Relaxed structures from a DFT study of Ti at the coincidence interface of Cu(111) with β-Si3N4(0001)

They can include metastable forms and reference structures, such as a clean host or a free molecule. Learned potentials proposed many of the starting structures, and made any amorphous part.

A slab (Cu59N32Si24Ti), relaxed in r2SCAN with the first 23 atoms held:
116
Lattice="7.5849 0 0 -3.7924 6.5687 0 0 0 37.65" pbc="T T F"
N 2.398 0.211 15.464
N 6.218 1.977 15.464
Si 0.215 2.674 15.516
N 0.006 4.386 15.549
N 2.779 4.402 15.464
Si -1.581 5.061 15.516
Si 1.384 5.423 15.516
Si 2.376 1.151 16.909
Si 5.415 1.488 16.909
N 1.024 2.183 16.947
N 3.798 2.197 16.91
Si 3.604 3.951 16.909
N -2.411 4.607 16.947
N 1.406 6.37 16.947
Cu 0.073 2.856 18.585
Cu -1.353 5.094 18.585
Cu 1.298 5.21 18.585
Cu 3.698 0.677 18.944
Cu 5.165 2.87 18.944
Cu 2.532 3.043 18.944
Cu 1.276 0.68 18.962
Cu 6.373 0.77 18.962
Cu 3.747 5.14 18.962
Ti 7.427 0.257 6.113
N 0.08 4.422 6.506
Si 1.507 5.564 6.635
Si 0.369 2.656 6.657
N 1.926 0.099 6.819
N 3.085 4.89 6.826
N 6.496 1.695 6.902
Si -1.329 5.126 7.095
N 3.794 2.203 7.967
Si 2.37 1.184 8.131
Si 3.651 3.948 8.134
Si 5.365 1.482 8.183
N 1.133 2.37 8.242
N 1.211 6.357 8.222
N -2.246 4.382 8.296
N 2.337 0.229 9.633
N 6.228 1.915 9.65
N 2.857 4.45 9.624
Si 0.212 2.676 9.659
N 0.023 4.388 9.696
Si -1.55 5.061 9.746
Si 1.406 5.413 9.653
Si 2.405 1.169 11.097
Si 5.392 1.498 11.105
N 1.011 2.189 11.125
N 3.802 2.192 11.059
Si 3.601 3.912 11.098
N 1.413 6.349 11.121
N -2.4 4.607 11.16
N 2.394 0.227 12.561
N 6.209 1.961 12.565
Si 0.205 2.671 12.582
N 0.006 4.385 12.599
N 2.794 4.394 12.559
Si -1.573 5.073 12.605
Si 1.392 5.412 12.579
Si 2.409 1.17 14.017
Si 5.385 1.504 14.018
N 1.009 2.183 14.036
N 3.8 2.196 14.034
Si 3.601 3.912 14.017
N -2.407 4.62 14.044
N 1.414 6.354 14.034
Cu 0.004 4.387 20.654
Cu -1.216 2.214 20.941
Cu 1.266 2.209 20.927
Cu -2.512 4.382 20.926
Cu 2.494 4.416 20.941
Cu -1.267 6.528 20.939
Cu 1.258 6.567 20.927
Cu 0.003 0.009 20.982
Cu 3.795 2.197 20.957
Cu 0 1.477 23.009
Cu 2.52 1.46 22.989
Cu 5.065 1.472 22.986
Cu -1.252 3.67 22.958
Cu 1.243 3.67 22.955
Cu 3.781 3.67 22.989
Cu -2.529 5.844 23.005
Cu -0.002 5.831 22.957
Cu 2.517 5.851 23.006
Cu 3.792 0.736 25.035
Cu 2.512 2.932 25.038
Cu 5.053 2.937 25.034
Cu -1.267 5.117 25.04
Cu 1.25 0.743 25.064
Cu 6.316 0.738 25.065
Cu -0.002 2.936 25.051
Cu 1.254 5.12 25.05
Cu 3.785 5.128 25.064
Cu 2.516 0.012 27.087
Cu 5.05 0.008 27.113
Cu -1.27 2.205 27.103
Cu 1.243 2.208 27.126
Cu 3.778 2.205 27.085
Cu -2.537 4.397 27.096
Cu -0.013 4.394 27.112
Cu 2.51 4.401 27.116
Cu 7.562 0.02 27.155
Cu 2.5 1.467 29.118
Cu 5.081 1.454 29.128
Cu 3.776 3.681 29.117
Cu -1.257 3.67 29.158
Cu 1.231 3.678 29.204
Cu -2.523 5.847 29.151
Cu -0.008 5.833 29.16
Cu -0.039 1.496 29.257
Cu 2.485 5.865 29.262
Cu 1.349 0.682 31.106
Cu 3.805 0.771 31.07
Cu 2.586 2.894 31.112
Cu 5.03 2.901 31.069
Cu 3.891 5.071 31.107

A slab (Cu59N32Si24Ti), relaxed in r2SCAN with the first 23 atoms held:
116
Lattice="7.5849 0 0 -3.7924 6.5687 0 0 0 37.65" pbc="T T F"
N 2.398 0.211 15.464
N 6.218 1.977 15.464
Si 0.215 2.674 15.516
N 0.006 4.386 15.549
N 2.779 4.402 15.464
Si -1.581 5.061 15.516
Si 1.384 5.423 15.516
Si 2.376 1.151 16.909
Si 5.415 1.488 16.909
N 1.024 2.183 16.947
N 3.798 2.197 16.91
Si 3.604 3.951 16.909
N -2.411 4.607 16.947
N 1.406 6.37 16.947
Cu 0.073 2.856 18.585
Cu -1.353 5.094 18.585
Cu 1.298 5.21 18.585
Cu 3.698 0.677 18.944
Cu 5.165 2.87 18.944
Cu 2.532 3.043 18.944
Cu 1.276 0.68 18.962
Cu 6.373 0.77 18.962
Cu 3.747 5.14 18.962
N 0.006 4.386 6.496
N 2.367 0.26 6.712
N 6.191 1.925 6.712
N 2.837 4.405 6.712
Si -0.025 2.71 6.966
Si 1.473 5.197 6.966
Si -1.43 5.251 6.966
Si 2.404 1.184 8.116
Si 5.373 1.495 8.116
Si 3.619 3.911 8.116
N 3.798 2.197 8.156
N 1.031 2.269 8.217
N -2.34 4.557 8.217
N 1.327 6.332 8.217
N 2.35 0.248 9.64
N 6.21 1.916 9.64
N 0.006 4.386 9.644
N 2.835 4.426 9.64
Si 0.184 2.659 9.694
Si -1.579 5.095 9.694
Si 1.413 5.404 9.694
Si 2.412 1.17 11.1
Si 5.38 1.509 11.1
N 1.013 2.193 11.131
N 3.798 2.197 11.111
Si 3.603 3.911 11.1
N -2.397 4.611 11.131
N 1.402 6.355 11.131
N 2.387 0.226 12.563
N 6.211 1.96 12.563
Si 0.203 2.672 12.588
N 0.006 4.386 12.588
N 2.797 4.404 12.563
Si -1.577 5.072 12.588
Si 1.392 5.414 12.588
Si 2.409 1.169 14.017
Si 5.383 1.508 14.017
N 1.01 2.185 14.037
N 3.798 2.197 14.043
Si 3.603 3.913 14.017
N -2.403 4.617 14.037
N 1.41 6.357 14.037
Cu 0.005 4.389 20.651
Cu 5.05 0 20.929
Cu -1.216 2.214 20.937
Cu 1.266 2.21 20.926
Cu -2.518 4.386 20.925
Cu 2.493 4.416 20.941
Cu -1.267 6.53 20.94
Cu 0.005 0.01 20.984
Cu 3.797 2.199 20.959
Cu -1.25 3.676 22.938
Cu -0.001 1.482 23.009
Cu 2.521 1.463 22.987
Cu 5.068 1.477 22.992
Cu 1.244 3.674 22.956
Cu 3.782 3.676 22.991
Cu -2.531 5.849 23.01
Cu -0.002 5.836 22.962
Cu 2.519 5.856 23.009
Cu 3.791 0.743 25.031
Cu 2.512 2.939 25.031
Cu -0.013 2.95 25.041
Cu 5.059 2.952 25.025
Cu -1.27 5.118 25.041
Cu 1.248 0.749 25.063
Cu 6.317 0.744 25.077
Cu 1.249 5.127 25.053
Cu 3.786 5.135 25.077
Cu 2.517 0.014 27.095
Cu 5.038 0.014 27.12
Cu -1.268 2.217 27.108
Cu 1.243 2.218 27.103
Cu 3.797 2.22 27.076
Cu -2.531 4.404 27.118
Cu -0.017 4.397 27.135
Cu 2.507 4.401 27.109
Cu -0.004 0.026 27.173
Cu 5.078 1.452 29.141
Cu 3.761 3.716 29.142
Cu -0.019 1.524 29.232
Ti 2.541 1.492 29.247
Cu -1.284 3.668 29.223
Cu 1.215 3.687 29.22
Cu -2.513 5.836 29.229
Cu -0.021 5.818 29.215
Cu 2.48 5.843 29.189
Cu 4.888 2.852 31.118
Cu 6.266 0.717 31.16
Cu 3.72 5.11 31.158
Cu 1.2 0.713 31.257
Cu 3.726 0.698 31.262
Cu 2.443 2.91 31.265

A slab (Cu59N32Si24Ti), relaxed in r2SCAN with the first 23 atoms held:
116
Lattice="7.5849 0 0 -3.7924 6.5687 0 0 0 37.65" pbc="T T F"
N 2.398 0.211 15.464
N 6.218 1.977 15.464
Si 0.215 2.674 15.516
N 0.006 4.386 15.549
N 2.779 4.402 15.464
Si -1.581 5.061 15.516
Si 1.384 5.423 15.516
Si 2.376 1.151 16.909
Si 5.415 1.488 16.909
N 1.024 2.183 16.947
N 3.798 2.197 16.91
Si 3.604 3.951 16.909
N -2.411 4.607 16.947
N 1.406 6.37 16.947
Cu 0.073 2.856 18.585
Cu -1.353 5.094 18.585
Cu 1.298 5.21 18.585
Cu 3.698 0.677 18.944
Cu 5.165 2.87 18.944
Cu 2.532 3.043 18.944
Cu 1.276 0.68 18.962
Cu 6.373 0.77 18.962
Cu 3.747 5.14 18.962
N 0.006 4.386 6.497
N 2.367 0.26 6.713
N 6.192 1.926 6.713
N 2.837 4.405 6.713
Si -0.025 2.71 6.967
Si 1.474 5.198 6.967
Si -1.43 5.252 6.967
Si 2.404 1.184 8.117
Si 5.373 1.495 8.116
Si 3.619 3.911 8.116
N 3.799 2.197 8.158
N 1.031 2.269 8.219
N -2.34 4.557 8.219
N 1.327 6.333 8.218
N 2.35 0.248 9.641
N 6.21 1.917 9.641
N 0.006 4.386 9.645
N 2.835 4.426 9.641
Si 0.184 2.659 9.695
Si -1.579 5.096 9.695
Si 1.413 5.404 9.695
Si 2.412 1.171 11.101
Si 5.381 1.509 11.101
N 1.013 2.193 11.132
N 3.799 2.197 11.111
Si 3.603 3.911 11.101
N -2.397 4.61 11.132
N 1.402 6.356 11.132
N 2.387 0.226 12.564
N 6.211 1.96 12.564
Si 0.203 2.672 12.588
N 0.006 4.386 12.589
N 2.797 4.405 12.563
Si -1.577 5.072 12.588
Si 1.392 5.414 12.588
Si 2.409 1.169 14.017
Si 5.383 1.508 14.017
N 1.011 2.185 14.038
N 3.798 2.197 14.043
Si 3.603 3.913 14.017
N -2.403 4.616 14.038
N 1.41 6.357 14.038
Cu 0.001 4.386 20.654
Cu -1.22 2.213 20.942
Cu 1.259 2.21 20.923
Cu -2.518 4.382 20.929
Cu 2.491 4.415 20.939
Cu -1.27 6.525 20.937
Cu 1.255 6.566 20.927
Cu 0.002 0.007 20.982
Cu 3.795 2.196 20.958
Cu -0.008 1.476 23.006
Cu 2.512 1.459 22.975
Cu 5.058 1.471 22.993
Cu -1.258 3.67 22.959
Cu 1.236 3.669 22.955
Cu 3.776 3.669 22.992
Cu -2.536 5.843 23.007
Cu -0.009 5.832 22.96
Cu 2.514 5.849 23.006
Cu 3.776 0.742 25.031
Cu -0.015 2.938 25.048
Cu 2.506 2.928 25.03
Cu 5.044 2.939 25.042
Cu -1.278 5.118 25.048
Cu 1.244 5.122 25.05
Cu 1.238 0.742 25.054
Cu 6.305 0.738 25.067
Cu 3.778 5.125 25.066
Cu 2.503 0.021 27.087
Cu 5.036 0.012 27.125
Cu -1.276 2.21 27.105
Cu 1.245 2.197 27.095
Cu 3.777 2.204 27.098
Cu -0.022 4.393 27.116
Cu 2.508 4.395 27.116
Cu 5.044 4.397 27.116
Cu 7.549 0.005 27.164
Cu 2.51 1.478 29.14
Cu 5.073 1.487 29.146
Cu 3.8 3.688 29.142
Cu -0.024 1.497 29.186
Cu 1.195 3.636 29.165
Cu -1.269 3.675 29.208
Cu -2.529 5.845 29.184
Cu -0.07 5.831 29.164
Ti 2.433 5.808 29.462
Cu 1.3 0.779 31.136
Cu 3.839 0.771 31.114
Cu 5.001 2.914 31.144
Cu 2.561 2.986 31.11
Cu 6.402 0.852 31.319
Cu 3.924 5.159 31.314
